Relaxed surfaces of ZrCd (P4/nmm)

Miller indices refer to the conventional cell with roughly a = 3.1 Å, c = 9.1 Å. A slab's termination, or an adsorbate's site, needn't be the most stable one. Unless it was free, the lattice is the bulk crystal's, which may come from another functional.

A (102) slab (8 Cd and 8 Zr atoms), relaxed in RPBE:
16
Lattice="3.147 0 0 0 11.2058 0 0 0 22.8342" pbc="T T F"
Cd 2.36 1.548 7.135
Cd 0.787 4.376 7.385
Zr 0.787 9.973 7.643
Zr 2.36 7.284 7.706
Cd 0.787 2.589 9.978
Zr 2.36 5.452 10.107
Cd 2.36 11.085 10.118
Zr 0.787 8.217 10.208
Zr 2.36 3.589 12.626
Cd 0.787 0.721 12.716
Zr 0.787 6.354 12.728
Cd 2.36 9.217 12.856
Zr 0.787 4.522 15.128
Zr 2.36 1.833 15.191
Cd 2.36 7.43 15.449
Cd 0.787 10.258 15.699

A (102) slab with O added as an adsorbate (16 Cd, 1 O and 16 Zr atoms), relaxed in RPBE with the first 16 atoms held:
33
Lattice="6.294 0 0 0 11.2058 0 0 0 22.8342" pbc="T T F"
Cd 2.36 1.548 5.885
Cd 5.507 1.548 5.885
Cd 0.787 4.376 6.135
Cd 3.934 4.376 6.135
Zr 0.787 9.973 6.393
Zr 3.934 9.973 6.393
Zr 2.36 7.284 6.456
Zr 5.507 7.284 6.456
Cd 0.787 2.589 8.728
Cd 3.934 2.589 8.728
Zr 2.36 5.452 8.857
Zr 5.507 5.452 8.857
Cd 2.36 11.085 8.868
Cd 5.507 11.085 8.868
Zr 0.787 8.217 8.958
Zr 3.934 8.217 8.958
Zr 2.35 3.549 11.388
Zr 5.517 3.549 11.388
Zr 0.787 6.346 11.428
Zr 3.934 6.351 11.419
Cd 0.787 0.705 11.475
Cd 3.934 0.711 11.455
Cd 2.37 9.207 11.597
Cd 5.498 9.207 11.597
Zr 3.934 4.541 13.785
Zr 2.362 1.69 14.004
Zr 5.505 1.69 14.004
Zr 0.787 4.51 13.968
Cd 2.379 7.357 14.198
Cd 5.488 7.357 14.198
Cd 0.787 10.08 14.293
Cd 3.934 10.225 14.5
O 0.787 2.651 14.936

A (102) slab with O added as an adsorbate (16 Cd, 1 O and 16 Zr atoms), relaxed in RPBE with the first 16 atoms held:
33
Lattice="6.294 0 0 0 11.2058 0 0 0 22.8342" pbc="T T F"
Cd 2.36 1.548 5.885
Cd 5.507 1.548 5.885
Cd 0.787 4.376 6.135
Cd 3.934 4.376 6.135
Zr 0.787 9.973 6.393
Zr 3.934 9.973 6.393
Zr 2.36 7.284 6.456
Zr 5.507 7.284 6.456
Cd 0.787 2.589 8.728
Cd 3.934 2.589 8.728
Zr 2.36 5.452 8.857
Zr 5.507 5.452 8.857
Cd 2.36 11.085 8.868
Cd 5.507 11.085 8.868
Zr 0.787 8.217 8.958
Zr 3.934 8.217 8.958
Zr 2.36 3.559 11.424
Zr 5.507 3.596 11.372
Cd 0.824 0.715 11.459
Cd 3.896 0.715 11.459
Zr 0.786 6.344 11.459
Zr 3.935 6.344 11.459
Cd 2.36 9.204 11.584
Cd 5.507 9.211 11.616
Zr 5.507 1.733 13.794
Zr 0.803 4.477 14.004
Zr 3.917 4.477 14.004
Zr 2.36 1.818 14.161
Cd 2.36 7.433 14.153
Cd 5.507 7.352 14.198
Cd 0.774 10.203 14.414
Cd 3.946 10.203 14.414
O 2.36 3.603 15.166
